Relaxed structures: amorphous Ge32Te38Se30

A learned potential made each cell by melting and quenching, and DFT then relaxed it at 0 K.

A cell of the glass, with its volume free (32 Ge, 30 Se and 38 Te atoms), relaxed in r2SCAN+rVV10:
100
Lattice="14.9796 0 0 0 14.9796 0 0 0 14.9796" pbc="T T T"
Te 3.437 13.899 0.086
Se 4.558 9.785 0.256
Te 10.348 14.844 0.489
Te 12.033 7.583 0.565
Te 8.216 7.179 0.955
Ge 4.784 11.968 1.236
Se 10.293 3.893 1.359
Te 7.203 12.862 1.378
Se 13.84 4.986 1.568
Te 1.244 10.621 1.588
Ge 8.855 9.682 1.739
Se 13.619 1.167 1.884
Ge 2.953 3.906 1.965
Se 5.293 3.459 2.209
Ge 12.433 3.278 2.273
Te 14.362 12.52 2.257
Se 3.064 6.289 2.376
Ge 5.131 5.515 3.437
Te 8.048 1.354 3.529
Te 7.147 7.08 3.474
Se 4.242 11.768 3.52
Ge 0.321 5.213 3.637
Se 1.632 3.072 3.71
Te 1.098 14.135 3.673
Se 10.506 9.218 3.75
Se 10.308 12.938 3.815
Ge 6.456 12.587 3.878
Te 0.877 9.829 4.503
Ge 11.799 3.332 4.679
Te 9.645 4.813 4.817
Ge 9.629 10.994 5.033
Ge 6.585 14.788 5.03
Ge 9.651 14.921 5.045
Se 7.266 10.745 5.149
Se 4.441 0.781 5.323
Ge 2.27 6.163 5.424
Te 12.603 7.922 5.392
Se 13.97 3.97 5.549
Te 3.206 8.67 5.464
Ge 1.137 12.317 5.53
Te 11.863 1.015 5.858
Te 4.826 5.422 5.994
Ge 10.618 6.574 6.488
Te 13.794 12.794 6.6
Se 8.12 14.479 6.836
Ge 13.778 6.037 6.916
Se 3.101 12.232 6.871
Te 8.342 7.687 7.102
Se 10.62 11.153 7.194
Ge 3.538 14.565 7.192
Te 1.435 1.027 7.544
Se 1.049 5.604 7.768
Te 6.509 3.439 8.42
Ge 9.131 9.764 8.428
Te 11.82 5.344 8.483
Se 14.043 9.379 8.866
Te 6.883 11.029 8.898
Ge 13.97 11.767 8.953
Se 4.978 14.486 9.049
Se 4.04 6.965 9.33
Te 4.022 3.909 9.608
Te 13.293 0.962 9.72
Ge 0.676 14.882 9.769
Te 9.787 2.125 9.892
Ge 1.483 6.992 9.867
Se 0.924 12.545 10.076
Ge 4.073 1.35 10.335
Te 11.841 12.097 10.43
Te 10.237 8.604 10.493
Ge 7.42 2.882 10.742
Ge 12.809 8.991 10.868
Se 8.401 13.662 10.976
Te 1.218 4.514 11.093
Te 13.239 6.471 11.507
Ge 4.552 7.673 11.529
Ge 6.938 10.688 11.465
Ge 12.285 14.412 11.546
Se 2.828 9.311 11.63
Ge 9.92 0.301 11.673
Te 2.062 0.6 11.827
Se 6.78 8.396 12.055
Te 5.858 1.368 12.216
Se 5.318 12.254 12.3
Te 9.961 5.45 12.377
Se 7.569 4.562 12.479
Te 9.128 11.649 12.611
Se 13.866 9.952 12.804
Ge 3.762 10.731 13.222
Se 12.716 2.7 13.338
Ge 2.047 5.275 13.409
Se 13.746 14.097 13.437
Te 4.526 5.965 13.484
Ge 13.902 7.717 13.719
Te 8.881 1.524 13.849
Te 1.658 12.154 13.908
Ge 10.644 3.575 14.029
Se 1.09 7.167 14.558
Ge 12.682 0.787 14.746
Te 1.935 3.054 14.737
Te 10.802 10.024 14.881

A cell of the glass, with its volume free (32 Ge, 30 Se and 38 Te atoms), relaxed in r2SCAN+rVV10:
100
Lattice="14.7232 0 0 0 14.7232 0 0 0 14.7232" pbc="T T T"
Ge 14.323 9.288 0.026
Te 2.884 14.283 0.031
Ge 3.179 9.755 0.364
Se 0.874 11.244 0.668
Te 10.724 6.39 0.767
Te 5.144 4.991 1.089
Te 5.233 11.357 1.128
Se 14.194 7.435 1.5
Te 12.977 13.897 1.473
Se 6.823 0.262 1.677
Se 0.261 2.096 1.849
Te 9.323 11.49 1.79
Ge 11.955 11.518 1.83
Ge 1.776 6.993 1.86
Te 11.964 4.6 2.502
Te 7.831 4.308 2.642
Se 10.055 1.024 2.72
Se 2.751 8.964 2.838
Se 3.837 1.933 3.039
Ge 1.07 10.928 3.156
Ge 1.629 1.175 3.53
Se 1.784 5.299 3.507
Se 5.404 7.032 3.514
Ge 5.54 0.369 3.679
Te 13.095 10.454 3.884
Ge 12.001 14.681 3.87
Se 1.52 13.545 4.001
Ge 8.717 2.37 4.119
Te 9.163 7.592 4.053
Se 4.922 12.85 4.249
Ge 10.842 5.596 4.625
Ge 3.696 6.005 4.752
Ge 7.148 5.712 4.896
Te 12.76 2.262 5.011
Ge 13.954 13.203 4.971
Se 6.987 1.237 5.357
Te 10.535 13.137 5.552
Ge 0.599 2.101 5.651
Se 12.721 6.532 5.706
Se 4.417 4.012 5.876
Te 9.629 3.806 6.124
Te 9.935 9.334 6.148
Ge 5.098 12.892 6.633
Se 3.063 7.232 6.705
Se 0.288 9.341 6.866
Ge 14.35 11.642 6.931
Se 7.339 12.237 7.076
Te 0.536 4.2 7.231
Te 14.351 0.282 7.299
Te 4.243 0.53 7.447
Ge 11.57 7.743 7.432
Te 10.147 0.409 7.473
Ge 3.008 4.987 7.55
Te 3.866 10.762 7.523
Te 6.595 7.357 8.098
Te 12.11 11.826 8.248
Te 1.483 13.068 8.187
Ge 8.024 13.988 8.489
Se 10.489 5.932 8.586
Ge 13.607 8.6 8.685
Ge 5.61 9.582 9.14
Ge 6.167 0.771 9.18
Te 6.966 3.206 9.616
Se 0.041 6.706 9.622
Ge 0.795 1.861 9.722
Ge 8.701 7.107 9.655
Te 9.754 2.822 9.812
Te 4.01 4.666 9.94
Te 9.758 9.403 10.114
Se 13.213 2.642 10.329
Te 13.458 10.571 10.354
Ge 7.546 10.677 10.374
Se 8.634 12.825 10.477
Se 4.815 14.629 10.947
Te 4.009 8.732 11.018
Te 0.8 14.076 11.01
Se 11.238 14.451 11.298
Te 1.85 3.874 11.402
Se 8.024 6.005 11.685
Ge 13.974 6.945 11.876
Te 3.415 11.26 11.924
Ge 9.653 4.261 12.051
Se 11.715 7.51 12.084
Ge 12.686 1.37 12.237
Se 0.636 8.741 12.664
Se 7.34 10.177 12.71
Te 11.439 12.404 12.807
Te 6.625 14.157 12.786
Se 14.013 4.966 13.175
Se 14.556 0.3 13.346
Ge 11.617 5.31 13.288
Ge 5.62 11.655 13.326
Te 5.453 3.121 13.71
Te 8.804 2.645 13.957
Ge 1.603 1.943 14.39
Te 11.582 2.447 14.384
Te 3.098 6.426 14.427
Te 9.475 13.442 14.605
Ge 5.186 0.686 14.689
Se 12.036 9.941 14.703

A cell of the glass, with its volume free (32 Ge, 30 Se and 38 Te atoms), relaxed in r2SCAN+rVV10:
100
Lattice="14.7984 0 0 0 14.7984 0 0 0 14.7984" pbc="T T T"
Te 7.437 1.675 0.276
Te 3.246 4.387 0.368
Ge 13.662 9.047 0.381
Te 2.755 1.662 0.661
Se 11.836 7.527 0.702
Se 3.541 10.696 0.97
Te 0.991 13.468 1.01
Te 7.055 12.626 1.148
Te 10.699 3.702 1.627
Se 5.594 7.472 1.56
Te 13.278 14.511 1.686
Ge 1.726 9.36 1.793
Ge 8.385 9.524 1.811
Ge 7.707 0.054 2.308
Te 10.712 10.96 2.281
Se 6.408 4.189 2.495
Se 14.333 10.019 2.481
Ge 4.781 9.436 2.636
Se 9.089 7.259 3.021
Te 14.598 4.229 3.166
Se 9.882 0.045 3.317
Ge 6.861 6.389 3.273
Ge 9.64 2.402 3.641
Ge 12.103 4.631 3.619
Se 2.839 8.733 3.861
Se 6.166 0.73 4.023
Te 6.76 10.44 3.982
Se 12.147 7.124 4.107
Te 13.157 13.131 4.147
Ge 7.28 2.82 4.248
Se 2.631 1.653 4.349
Te 1.443 12.508 4.736
Se 2.732 5.415 5.227
Ge 0.361 5.174 5.494
Ge 9.944 7.327 5.524
Te 10.211 10.086 5.498
Ge 1.28 0.154 5.602
Te 10.984 3.381 5.615
Te 13.55 0.641 5.655
Te 6.282 6.537 5.786
Te 4.138 12.616 5.8
Ge 13.682 7.16 6.017
Se 0.082 9.285 5.95
Ge 2.751 3.208 6.166
Ge 4.369 9.86 6.279
Ge 6.653 4.021 6.392
Te 0.418 3.311 7.347
Te 9.668 13.569 7.626
Ge 3.371 7.45 7.651
Te 6.852 9.664 7.656
Te 4.741 2.887 7.771
Se 12.23 7.278 7.834
Ge 12.246 9.874 7.764
Ge 9.201 11.015 7.761
Se 1.876 0.408 7.9
Se 8.153 4.288 8.206
Ge 0.825 9.231 8.241
Ge 3.544 13.555 8.218
Te 13.591 12.488 8.433
Se 3.118 9.921 8.505
Te 8.584 1.682 8.563
Te 11.623 4.501 8.772
Se 1.098 6.945 8.965
Se 5.756 13.8 9.092
Se 4.915 6.669 9.354
Se 10.38 9.936 9.473
Ge 11.303 13.085 9.815
Te 12.69 0.587 9.871
Ge 10.775 2.311 9.946
Ge 6.148 8.6 9.973
Te 14.168 10.257 10.127
Se 2.493 12.727 10.184
Te 13.711 4.337 10.517
Se 8.122 7.481 10.77
Ge 4.763 12.654 10.953
Te 2.623 2.098 11.156
Se 2.382 4.663 11.266
Te 1.309 7.789 11.402
Se 11.539 7.221 11.713
Te 5.457 10.328 11.85
Te 8.884 13.601 11.98
Se 6.315 3.996 12.107
Te 9.997 3.263 12.313
Ge 11.989 4.966 12.325
Ge 7.067 6.243 12.519
Ge 4.201 4.889 12.813
Se 4.923 7.172 13.056
Te 0.693 13.696 13.101
Te 4.595 14.054 13.1
Te 9.183 10.136 13.185
Ge 1.299 1.451 13.314
Ge 10.313 7.835 13.631
Se 13.168 10.741 13.632
Te 13.605 2.085 13.755
Te 10.914 13.921 13.828
Ge 7.1 14.188 13.831
Se 8.67 6.198 14.31
Te 13.425 4.758 14.507
Ge 11.013 11.404 14.551
Se 0.963 7.958 14.747

A cell of the glass, with its volume free (32 Ge, 30 Se and 38 Te atoms), relaxed in r2SCAN+rVV10:
100
Lattice="14.8645 0 0 0 14.8645 0 0 0 14.8645" pbc="T T T"
Te 5.148 7.39 0.128
Se 2.622 13.652 0.064
Se 7.906 12.9 0.406
Ge 13.009 7.226 0.484
Se 8.892 2.841 0.824
Te 12.284 4.768 0.91
Se 0.423 7.716 0.985
Te 14.415 0.959 1.34
Se 3.437 2.387 1.409
Ge 1.848 4.152 1.568
Ge 2.069 0.452 1.686
Ge 9.478 7.559 1.743
Se 8.047 9.46 1.874
Se 1.729 11.109 1.909
Te 6.517 5.191 2.309
Se 3.116 5.959 2.459
Te 11.84 8.419 2.453
Te 5.457 11.758 2.571
Se 0.288 3.926 3.349
Te 7.322 0.807 3.386
Ge 3.022 12.289 3.431
Te 11.198 1.704 3.462
Te 8.904 5.793 3.514
Ge 13.478 0.533 3.739
Ge 2.328 9.18 3.681
Se 2.631 14.57 3.854
Ge 6.988 13.158 4.147
Se 9.291 12.407 4.219
Se 13.471 13.073 4.278
Ge 1.677 5.603 4.368
Te 4.955 7.931 4.52
Te 5.466 2.256 4.921
Te 0.33 7.731 5.023
Ge 9.564 0.45 5.259
Se 14.751 1.257 5.674
Ge 5.411 10.381 5.706
Te 2.611 11.044 5.682
Se 8.168 9.15 5.755
Te 3.078 4.503 6.298
Te 11.19 5.974 6.278
Ge 9.42 11.076 6.263
Se 6.063 13.147 6.321
Ge 13.779 14.059 6.418
Te 9.117 2.896 6.722
Ge 4.497 6.674 6.742
Se 11.707 10.588 6.727
Te 13.624 4.647 6.938
Ge 5.691 0.596 6.958
Se 11.561 14.64 7.235
Ge 11.739 2.32 7.377
Te 6.845 6.031 7.562
Te 14.849 6.974 7.911
Se 3.668 14.738 8.062
Ge 7.785 8.54 8.195
Se 8.832 12.03 8.339
Te 14.775 12.704 8.34
Te 3.176 8.139 8.453
Te 5.274 9.946 8.457
Te 7.549 1.524 8.579
Te 10.681 7.386 8.57
Ge 0.85 3.027 8.77
Ge 11.221 11.65 8.893
Ge 2.967 1.722 9.367
Te 4.787 3.56 9.508
Ge 12.614 13.757 9.625
Te 11.566 2.449 10.054
Te 2.287 4.852 10.359
Te 14.18 1.645 10.461
Te 13.961 5.624 10.473
Te 9.489 5.71 10.488
Se 11.412 9.854 10.61
Te 0.576 9.596 10.71
Se 6.413 14.348 10.705
Te 6.881 6.598 10.978
Se 9.463 12.707 11.624
Se 2.44 1.303 11.915
Se 8.473 2.579 11.874
Ge 14.433 7.58 12.025
Te 4.803 12.802 11.969
Te 13.524 12.953 12.345
Ge 11.33 11.454 12.372
Ge 7.36 0.621 12.593
Ge 3.363 3.612 12.562
Se 7.826 9.863 12.806
Te 3.406 8.217 12.926
Te 0.698 11.138 12.953
Te 12.011 4.033 13.111
Se 12.413 8.013 13.178
Ge 3.906 14.806 13.298
Ge 7.246 7.638 13.388
Ge 9.083 14.035 13.54
Ge 10.05 2.445 13.699
Ge 1.243 7.023 13.736
Te 0.973 4.372 13.93
Se 11.097 0.323 13.985
Se 5.705 1.224 14.184
Se 9.145 6.467 14.411
Ge 7.367 4.466 14.692
Se 11.113 10.839 14.661
Ge 8.742 10.709 14.828

A cell of the glass, with its volume free (32 Ge, 30 Se and 38 Te atoms), relaxed in r2SCAN+rVV10:
100
Lattice="14.7702 0 0 0 14.7702 0 0 0 14.7702" pbc="T T T"
Se 7.597 4.487 0.034
Se 1.522 13.569 0.028
Se 14.539 2.253 0.077
Te 3.879 2.488 0.06
Se 12.831 7.069 0.24
Te 9.77 1.011 0.513
Ge 5.146 7.591 0.644
Ge 0.298 6.46 0.667
Te 1.459 8.773 0.838
Te 9.481 8.341 0.937
Ge 10.736 13.537 1.39
Te 5.043 9.873 1.811
Se 4.442 5.797 2.023
Ge 6.606 4.771 2.14
Te 5.452 13.658 2.094
Te 11.359 4.193 2.202
Te 12.336 9.926 2.196
Te 13.232 13.689 2.171
Ge 4.47 1.326 2.313
Se 0.699 5.039 2.527
Ge 10.005 6.363 2.579
Se 9.183 12.643 2.963
Se 6.281 2.682 3.353
Te 2.133 1.642 3.488
Ge 13.384 4.942 3.68
Se 8.029 5.72 3.786
Ge 11.419 8.012 3.774
Ge 10.845 11.229 3.896
Ge 6.302 8.794 4.02
Se 1.907 7.839 4.549
Ge 4.937 12.713 4.501
Te 2.715 11.396 4.736
Te 10.253 1.262 4.756
Se 13.181 6.963 4.958
Ge 3.948 9.108 5.046
Se 9.972 9.379 5.096
Te 6.874 11.135 5.215
Se 12.394 12.463 5.2
Te 0.984 14.315 5.151
Te 13.861 3.054 5.384
Ge 2.394 3.468 5.646
Ge 5.069 3.366 5.66
Te 5.3 0.08 5.933
Se 4.997 5.87 5.877
Ge 11.361 3.081 6.302
Te 10.364 5.502 6.268
Ge 11.201 14.219 6.38
Ge 1.337 7.96 6.856
Ge 2.88 14.759 6.898
Te 7.105 7.397 7.146
Te 6.955 2.83 7.397
Se 14.311 9.304 7.446
Te 0.003 12.694 7.453
Se 2.47 2.164 7.74
Ge 8.235 5.062 7.701
Se 9.464 13.388 7.738
Te 13.153 0.416 7.947
Te 1.371 5.516 7.924
Te 3.643 8.888 7.852
Ge 3.896 6.211 8.03
Te 9.327 8.796 8.417
Se 11.282 2.407 8.512
Te 2.682 12.925 8.737
Te 12.771 6.108 9.134
Se 5.333 13.257 9.45
Ge 10.87 13.986 9.684
Ge 10.403 6.846 9.841
Ge 13.57 8.687 9.778
Te 11.702 11.369 9.836
Se 8.849 5.051 10.001
Se 4.976 5.701 10.096
Se 6.087 8.867 10.376
Te 0.158 3.388 10.795
Te 14.29 11.682 10.754
Se 6.061 2.176 11.03
Te 3.86 3.564 11.004
Se 1.055 7.707 11.032
Te 8.271 10.103 10.986
Ge 4.959 0.044 11.128
Te 8.589 14.27 11.255
Se 2.62 0.648 11.519
Ge 14.644 5.748 11.909
Te 10.62 7.984 12.17
Te 12.881 14.751 12.218
Se 3.025 10.771 12.343
Ge 4.956 9.361 12.417
Ge 13.413 2.516 12.755
Te 11.197 3.83 12.812
Ge 12.369 6.152 12.832
Ge 1.248 9.284 13.02
Se 14.101 10.654 13.129
Ge 10.252 14.362 13.164
Se 4.134 7.283 13.273
Te 5.412 13.681 13.445
Te 7.014 10.283 13.742
Ge 3.185 0.205 13.803
Se 1.284 5.139 13.765
Se 10.682 12.223 14.15
Te 7.488 7.119 14.169
Ge 14.173 14.681 14.7

A cell of the glass, with its volume free (32 Ge, 30 Se and 38 Te atoms), relaxed in r2SCAN+rVV10:
100
Lattice="14.8913 0 0 0 14.8913 0 0 0 14.8913" pbc="T T T"
Ge 12.424 12.618 0.086
Ge 5.44 2.875 0.171
Te 9.863 7.386 0.357
Se 13.744 14.567 0.455
Te 3.083 4.146 0.872
Ge 4.049 6.639 1.314
Te 2.51 0.154 1.372
Ge 7.582 8.05 1.417
Te 7.129 13.222 1.366
Ge 8.893 11.261 1.611
Te 10.02 4.915 1.731
Te 4.928 11.663 1.985
Se 6.672 2.179 2.134
Se 2.292 8.068 2.09
Te 11.131 12.716 2.463
Se 14.605 5.58 2.739
Se 0.323 11.751 2.784
Te 6.117 6.439 2.855
Te 12.487 8.86 3.052
Se 8.145 9.631 3.15
Ge 3.568 13.6 3.24
Se 1.033 2.086 3.424
Ge 3.009 3.351 3.404
Se 12.291 2.836 3.588
Ge 13.065 11.269 3.724
Ge 5.154 2.202 3.928
Ge 1.441 6.752 3.859
Ge 13.565 4.52 4.587
Se 3.164 5.342 4.726
Se 9.514 0.789 4.768
Te 1.646 12.654 4.799
Se 4.707 0.056 4.878
Te 6.74 12.033 5.302
Ge 13.259 8.051 5.374
Ge 11.631 1.617 5.537
Se 0.736 7.999 5.743
Ge 0.854 1.241 5.833
Se 12.127 5.994 5.761
Se 13.443 0.139 5.906
Te 6.257 3.448 5.911
Te 9.422 11.716 6.021
Se 0.188 3.761 6.31
Te 13.103 11.711 6.309
Te 5.347 9.876 6.358
Ge 8.503 2.164 6.502
Se 12.312 9.383 7.091
Te 8.093 8.194 7.395
Te 10.949 3.113 7.605
Te 7.665 14.806 7.897
Se 2.722 4.852 8.17
Ge 5.933 11.847 8.166
Ge 13.593 3.393 8.264
Ge 8.391 10.83 8.271
Te 10.305 6.908 8.555
Te 1.436 10.872 8.568
Te 5.056 0.14 8.878
Se 6.777 4.973 9.158
Te 0.4 1.676 9.386
Te 0.81 8.345 9.385
Se 13.423 5.468 9.544
Ge 6.846 7.319 9.579
Ge 4.481 5.313 9.683
Te 11.495 14.603 9.694
Se 4.522 7.711 9.908
Te 10.39 10.919 9.96
Ge 9.066 0.341 10.108
Ge 1.827 3.777 10.101
Ge 2.829 11.494 10.64
Ge 10.14 8.426 10.673
Se 2.628 13.86 10.771
Te 5.428 11.101 10.918
Se 8.249 2.375 11.099
Ge 5.116 13.827 11.247
Ge 0.038 4.956 11.324
Se 3.83 3.792 11.41
Se 7.95 7.976 11.552
Se 14.155 13.421 11.711
Se 8.063 13.693 11.671
Ge 0.145 9.135 11.796
Te 11.978 7.794 12.327
Ge 12.854 10.375 12.308
Ge 12.148 14.82 12.376
Te 13.807 2.8 12.534
Se 2.147 10.304 12.573
Te 10.774 4.277 12.723
Ge 7.628 0.845 12.855
Te 0.572 6.775 13.063
Te 1.428 1.737 13.248
Se 10.768 12.943 13.362
Te 5.082 0.636 13.507
Ge 0.456 14.165 13.584
Te 6.821 4.756 13.792
Te 4.291 7.45 13.812
Te 6.355 9.348 14.385
Se 9.185 10.243 14.425
Te 2.517 12.829 14.513
Ge 9.023 3.613 14.571
Se 13.524 10.56 14.732
Te 9.335 1.016 14.818
Te 12.541 4.057 14.83
